Relaxed crystal structures

Co8Ni23Ru (P4/mmm), relaxed in r2SCAN:
{"group": "P4/mmm", "cell": {"a": 6.941, "c": 7.141}, "sites": [["Co", "4j", 0.2499, 0.2499, 0], ["Co", "4k", 0.2469, 0.2469, 0.5], ["Ni", "1a", 0, 0, 0], ["Ni", "1b", 0, 0, 0.5], ["Ni", "1c", 0.5, 0.5, 0], ["Ni", "2e", 0, 0.5, 0.5], ["Ni", "2f", 0, 0.5, 0], ["Ni", "8s", 0.2499, 0, 0.249], ["Ni", "8t", 0.2468, 0.5, 0.2465], ["Ru", "1d", 0.5, 0.5, 0.5]]}

Co8Ni23In (P4/mmm), relaxed in r2SCAN:
{"group": "P4/mmm", "cell": {"a": 7.06, "c": 7.032}, "sites": [["Co", "4j", 0.2493, 0.2493, 0], ["Co", "4k", 0.2396, 0.2396, 0.5], ["Ni", "1a", 0, 0, 0], ["Ni", "1b", 0, 0, 0.5], ["Ni", "1c", 0.5, 0.5, 0], ["Ni", "2e", 0, 0.5, 0.5], ["Ni", "2f", 0, 0.5, 0], ["Ni", "8s", 0.2495, 0, 0.247], ["Ni", "8t", 0.2412, 0.5, 0.2426], ["In", "1d", 0.5, 0.5, 0.5]]}

Co8Ni23Pd (P4/mmm), relaxed in r2SCAN:
{"group": "P4/mmm", "cell": {"a": 7.055, "c": 6.934}, "sites": [["Co", "4j", 0.2496, 0.2496, 0], ["Co", "4k", 0.2452, 0.2452, 0.5], ["Ni", "1a", 0, 0, 0], ["Ni", "1b", 0, 0, 0.5], ["Ni", "1c", 0.5, 0.5, 0], ["Ni", "2e", 0, 0.5, 0.5], ["Ni", "2f", 0, 0.5, 0], ["Ni", "8s", 0.2497, 0, 0.2471], ["Ni", "8t", 0.2453, 0.5, 0.2435], ["Pd", "1d", 0.5, 0.5, 0.5]]}

Co8Ni23Cu (P4/mmm), relaxed in r2SCAN:
{"group": "P4/mmm", "cell": {"a": 6.997, "c": 6.988}, "sites": [["Co", "4j", 0.2501, 0.2501, 0], ["Co", "4k", 0.2485, 0.2485, 0.5], ["Ni", "1a", 0, 0, 0], ["Ni", "1b", 0, 0, 0.5], ["Ni", "1c", 0.5, 0.5, 0], ["Ni", "2e", 0, 0.5, 0.5], ["Ni", "2f", 0, 0.5, 0], ["Ni", "8s", 0.2498, 0, 0.2494], ["Ni", "8t", 0.248, 0.5, 0.2483], ["Cu", "1d", 0.5, 0.5, 0.5]]}

LiCo8Ni23 (P4/mmm), relaxed in r2SCAN:
{"group": "P4/mmm", "cell": {"a": 6.99, "c": 6.986}, "sites": [["Li", "1a", 0, 0, 0], ["Co", "4j", 0.2515, 0.2515, 0], ["Co", "4k", 0.2494, 0.2494, 0.5], ["Ni", "1b", 0, 0, 0.5], ["Ni", "1c", 0.5, 0.5, 0], ["Ni", "1d", 0.5, 0.5, 0.5], ["Ni", "2e", 0, 0.5, 0.5], ["Ni", "2f", 0, 0.5, 0], ["Ni", "8s", 0.2517, 0, 0.2506], ["Ni", "8t", 0.2496, 0.5, 0.2508]]}

FeCo8Ni23 (P4/mmm), relaxed in r2SCAN:
{"group": "P4/mmm", "cell": {"a": 6.986, "c": 7.012}, "sites": [["Fe", "1a", 0, 0, 0], ["Co", "4j", 0.2501, 0.2501, 0], ["Co", "4k", 0.2501, 0.2501, 0.5], ["Ni", "1b", 0, 0, 0.5], ["Ni", "1c", 0.5, 0.5, 0], ["Ni", "1d", 0.5, 0.5, 0.5], ["Ni", "2e", 0, 0.5, 0.5], ["Ni", "2f", 0, 0.5, 0], ["Ni", "8s", 0.2513, 0, 0.2505], ["Ni", "8t", 0.249, 0.5, 0.2504]]}

Co8Ni23Os (P4/mmm), relaxed in r2SCAN:
{"group": "P4/mmm", "cell": {"a": 6.978, "c": 7.079}, "sites": [["Co", "4j", 0.2499, 0.2499, 0], ["Co", "4k", 0.2467, 0.2467, 0.5], ["Ni", "1a", 0, 0, 0], ["Ni", "1b", 0, 0, 0.5], ["Ni", "1c", 0.5, 0.5, 0], ["Ni", "2e", 0, 0.5, 0.5], ["Ni", "2f", 0, 0.5, 0], ["Ni", "8s", 0.2497, 0, 0.2483], ["Ni", "8t", 0.2476, 0.5, 0.2471], ["Os", "1d", 0.5, 0.5, 0.5]]}

Co8Ni23Sn (P4/mmm), relaxed in r2SCAN:
{"group": "P4/mmm", "cell": {"a": 7.026, "c": 7.078}, "sites": [["Co", "4j", 0.2497, 0.2497, 0], ["Co", "4k", 0.2385, 0.2385, 0.5], ["Ni", "1a", 0, 0, 0], ["Ni", "1b", 0, 0, 0.5], ["Ni", "1c", 0.5, 0.5, 0], ["Ni", "2e", 0, 0.5, 0.5], ["Ni", "2f", 0, 0.5, 0], ["Ni", "8s", 0.249, 0, 0.2467], ["Ni", "8t", 0.2426, 0.5, 0.2439], ["Sn", "1d", 0.5, 0.5, 0.5]]}

Co8Ni23Ag (P4/mmm), relaxed in r2SCAN:
{"group": "P4/mmm", "cell": {"a": 7.147, "c": 6.812}, "sites": [["Co", "4j", 0.2494, 0.2494, 0], ["Co", "4k", 0.2444, 0.2444, 0.5], ["Ni", "1a", 0, 0, 0], ["Ni", "1b", 0, 0, 0.5], ["Ni", "1c", 0.5, 0.5, 0], ["Ni", "2e", 0, 0.5, 0.5], ["Ni", "2f", 0, 0.5, 0], ["Ni", "8s", 0.2489, 0, 0.2492], ["Ni", "8t", 0.2421, 0.5, 0.2427], ["Ag", "1d", 0.5, 0.5, 0.5]]}
